Relaxed structures: Fd-3m Bi2Ir2O7(111) on P-3m1 HfS2(0001)

1 cell of Bi2Ir2O7(111) on 4 of HfS2(0001), with [01-1] along [11-20]; the film is strained by −0.4% and −0.4% in the plane and +0.4% along its normal. The learned potential PET-MAD placed the film on the substrate, for up to three pairs of terminations. DFT then relaxed up to 6 Å on each side of the interface, with the rest of the substrate held and the rest of the film rigid, and the same atoms of each slab alone.

The interface (8 Bi, 16 Hf, 8 Ir, 28 O and 32 S atoms), relaxed in r2SCAN+rVV10:
92
Lattice="7.2596 0 0 -3.6298 6.287 0 0 0 46.08" pbc="T T F"
S 1.813 1.04 6.611
S 5.443 1.04 6.611
S -0.002 4.183 6.611
S 3.628 4.183 6.611
Hf 1.81 3.13 8.047
Hf 5.439 3.13 8.047
Hf -0.005 6.273 8.047
Hf 3.624 6.273 8.047
S -0.003 2.088 9.481
S 3.626 2.088 9.481
S -1.818 5.232 9.481
S 1.812 5.232 9.481
S 1.815 1.048 12.492
S 5.445 1.048 12.492
S 0 4.191 12.492
S 3.63 4.191 12.492
Hf 0 0 13.928
Hf 3.63 0 13.928
Hf -1.815 3.143 13.928
Hf 1.815 3.143 13.928
S 0 2.096 15.364
S 3.63 2.096 15.364
S -1.815 5.239 15.364
S 1.815 5.239 15.364
S 1.815 1.048 18.378
S 5.445 1.048 18.378
S 0 4.191 18.378
S 3.63 4.191 18.378
Hf 0 0 19.814
Hf 3.63 0 19.814
Hf -1.815 3.143 19.814
Hf 1.815 3.143 19.814
S 0 2.096 21.249
S 3.63 2.096 21.249
S -1.815 5.239 21.249
S 1.815 5.239 21.249
S 1.812 1.135 24.249
S 5.441 1.055 24.151
S 0.065 4.159 24.25
S 3.557 4.158 24.249
Hf 3.647 0.016 25.577
Hf 7.237 0.018 25.58
Hf 5.444 3.128 25.577
Hf 1.812 3.15 25.812
S -1.816 5.245 26.892
S -0.094 2.052 27.187
S 3.717 2.051 27.183
S 1.811 5.35 27.187
O 1.811 1.4 29.3
O 0.29 4.031 29.301
O 3.329 4.028 29.299
Ir 0.017 2.12 29.637
Ir 3.605 2.116 29.639
Ir 1.809 5.222 29.637
Bi -1.829 5.253 29.576
O 3.937 0.189 30.066
O 6.944 0.189 30.063
O 5.44 2.793 30.065
O 0.292 2.274 31.583
O 3.335 2.274 31.582
O 1.81 4.907 31.582
O -1.815 5.245 31.733
Ir 1.814 3.151 32.549
Bi 0.004 0.013 32.588
Bi 3.632 0.001 32.577
Bi 5.436 3.152 32.579
O 5.439 1.058 33.319
O 1.8 1.424 33.563
O 0.326 4.024 33.562
O 3.315 4.008 33.56
O -1.81 3.52 35.044
O -0.317 6.111 35.047
O -3.309 6.104 35.052
Ir 1.816 1.056 35.542
Ir 0.007 4.197 35.539
Ir 3.63 4.195 35.541
Bi 5.444 1.051 35.625
O 1.82 4.873 36.048
O 0.325 2.29 36.052
O 3.308 2.282 36.052
O 1.846 0.675 37.486
O -0.341 4.357 37.483
O 3.944 4.411 37.483
O 5.446 1.049 37.804
Ir -1.813 5.244 38.536
Bi 3.495 1.952 38.617
Bi -0.057 2.296 38.608
Bi 2.015 5.196 38.613
O -1.783 3.529 39.442
O -3.312 6.067 39.446
O -0.343 6.124 39.441
O 1.817 3.147 39.453

The strained slab of Fd-3m Bi2Ir2O7(111) alone (8 Bi, 8 Ir and 28 O atoms), relaxed in r2SCAN+rVV10:
44
Lattice="7.2596 0 0 -3.6298 6.287 0 0 0 24" pbc="T T F"
O 1.806 1.46 6.915
O 0.342 4.003 6.912
O 3.272 4.001 6.909
Bi -1.822 5.255 7.09
Ir 0.049 2.142 7.427
Ir 3.564 2.141 7.427
Ir 1.809 5.184 7.425
O 3.907 0.175 7.841
O 6.976 0.172 7.839
O 5.436 2.833 7.838
O -1.818 5.251 9.184
O 0.273 2.268 9.343
O 3.347 2.268 9.343
O 1.809 4.929 9.342
Bi 0.021 0 10.271
Bi -1.822 3.183 10.266
Ir 1.811 3.155 10.274
Bi -0.026 6.283 10.268
O 5.437 1.062 10.928
O 1.798 1.429 11.275
O 0.324 4.027 11.273
O 3.31 4.009 11.274
O -1.814 3.525 12.752
O -3.312 6.109 12.76
O -0.321 6.115 12.755
Ir 0.003 4.201 13.247
Ir 3.626 4.2 13.249
Ir 1.812 1.06 13.251
Bi 5.441 1.056 13.333
O 0.322 2.295 13.76
O 3.304 2.287 13.76
O 1.816 4.878 13.756
O 1.843 0.68 15.194
O -0.345 4.362 15.19
O 3.941 4.416 15.191
O 5.442 1.054 15.512
Ir -1.817 5.248 16.244
Bi 3.492 1.957 16.325
Bi -0.061 2.3 16.316
Bi 2.011 5.2 16.321
O -1.787 3.534 17.15
O -0.347 6.128 17.149
O 1.813 3.151 17.161
O -3.316 6.072 17.154

The interface (8 Bi, 16 Hf, 8 Ir, 28 O and 32 S atoms), relaxed in r2SCAN+rVV10:
92
Lattice="7.2596 0 0 -3.6298 6.287 0 0 0 48" pbc="T T F"
S 1.813 1.04 7.342
S 5.443 1.04 7.342
S -0.002 4.183 7.342
S 3.628 4.183 7.342
Hf 1.81 3.13 8.778
Hf 5.439 3.13 8.778
Hf -0.005 6.273 8.778
Hf 3.624 6.273 8.778
S -0.003 2.088 10.213
S 3.626 2.088 10.213
S -1.818 5.232 10.213
S 1.812 5.232 10.213
S 1.815 1.048 13.224
S 5.445 1.048 13.224
S 0 4.191 13.224
S 3.63 4.191 13.224
Hf 0 0 14.66
Hf 3.63 0 14.66
Hf -1.815 3.143 14.66
Hf 1.815 3.143 14.66
S 0 2.096 16.096
S 3.63 2.096 16.096
S -1.815 5.239 16.096
S 1.815 5.239 16.096
S 1.815 1.048 19.109
S 5.445 1.048 19.109
S 0 4.191 19.109
S 3.63 4.191 19.109
Hf 0 0 20.545
Hf 3.63 0 20.545
Hf -1.815 3.143 20.545
Hf 1.815 3.143 20.545
S 0 2.096 21.981
S 3.63 2.096 21.981
S -1.815 5.239 21.981
S 1.815 5.239 21.981
S 1.798 1.046 24.957
S 5.465 1.046 24.957
S 0.001 4.2 24.952
S 3.631 4.222 24.957
Hf 0.001 0.009 26.422
Hf 3.631 0.022 26.382
Hf 1.827 3.146 26.382
Hf 5.435 3.147 26.383
S 0 2.119 27.839
S 3.631 2.105 27.783
S -1.801 5.242 27.84
S 1.804 5.24 27.839
O 3.657 0.41 30.368
O 2.147 2.937 30.369
O 5.092 2.979 30.37
O -0.003 0.013 30.462
Bi 0.171 2.081 31.194
Bi -1.93 5.118 31.202
Bi 1.749 5.422 31.196
Ir 3.628 2.11 31.317
O 0 4.203 32.088
O 5.119 1.222 32.317
O 2.113 1.26 32.315
O 3.654 3.845 32.317
O 0 1.74 33.747
O -2.136 5.435 33.747
O 2.133 5.441 33.75
Bi -0.002 4.201 34.217
Ir 1.81 1.06 34.254
Ir 5.446 1.06 34.256
Ir 3.63 4.209 34.254
O 5.119 2.971 34.744
O 3.631 0.39 34.75
O 2.14 2.966 34.753
O 1.501 0.885 36.237
O 5.754 0.885 36.235
O 3.627 4.564 36.235
O -0.01 4.208 36.609
Bi 3.622 0.059 37.246
Bi 1.845 3.144 37.247
Ir -0.004 0.015 37.259
Bi 5.403 3.139 37.26
O -0.002 1.774 38.215
O -2.109 5.425 38.214
O 2.106 5.422 38.213
O 3.619 2.114 38.364
O -1.551 3.321 39.732
O 1.546 3.314 39.748
O -0.009 6.006 39.745
Ir -0.012 2.049 40.137
Ir -1.876 5.29 40.137
Ir 1.867 5.302 40.138
Bi 3.588 2.118 40.463
O 1.457 0.866 40.668
O 5.793 0.866 40.679
O 3.624 4.613 40.658

The strained slab of Fd-3m Bi2Ir2O7(111) alone (8 Bi, 8 Ir and 28 O atoms), relaxed in r2SCAN+rVV10:
44
Lattice="7.2596 0 0 -3.6298 6.287 0 0 0 24" pbc="T T F"
O 3.597 0.41 6.842
O 5.117 2.927 6.838
O 2.177 2.989 6.84
O -0.001 0.012 6.91
Bi -0.207 2.074 7.683
Bi 1.946 5.097 7.689
Bi -1.748 5.448 7.694
Ir 3.628 2.11 7.777
O 0 4.202 8.563
O 2.139 1.221 8.792
O 5.144 1.265 8.793
O 3.606 3.846 8.79
O -0.004 1.74 10.219
O -2.134 5.441 10.219
O 2.137 5.437 10.22
Ir 1.812 1.06 10.734
Ir 5.448 1.062 10.735
Bi -0.002 4.2 10.694
Ir 3.63 4.209 10.733
O 3.628 0.39 11.231
O 2.142 2.971 11.235
O 5.122 2.968 11.225
O 1.501 0.884 12.716
O 5.755 0.885 12.714
O 3.627 4.564 12.715
O -0.01 4.208 13.088
Ir -0.004 0.015 13.739
Bi 3.623 0.058 13.725
Bi 1.846 3.143 13.726
Bi 5.404 3.139 13.739
O -0.002 1.774 14.695
O -2.109 5.425 14.693
O 2.106 5.421 14.692
O 3.62 2.114 14.844
O -1.551 3.321 16.211
O 1.547 3.314 16.227
O -0.008 6.006 16.224
Ir -0.012 2.049 16.616
Ir -1.876 5.29 16.616
Ir 1.867 5.302 16.617
Bi 3.588 2.118 16.942
O 1.458 0.866 17.147
O 3.624 4.613 17.137
O 5.793 0.866 17.159
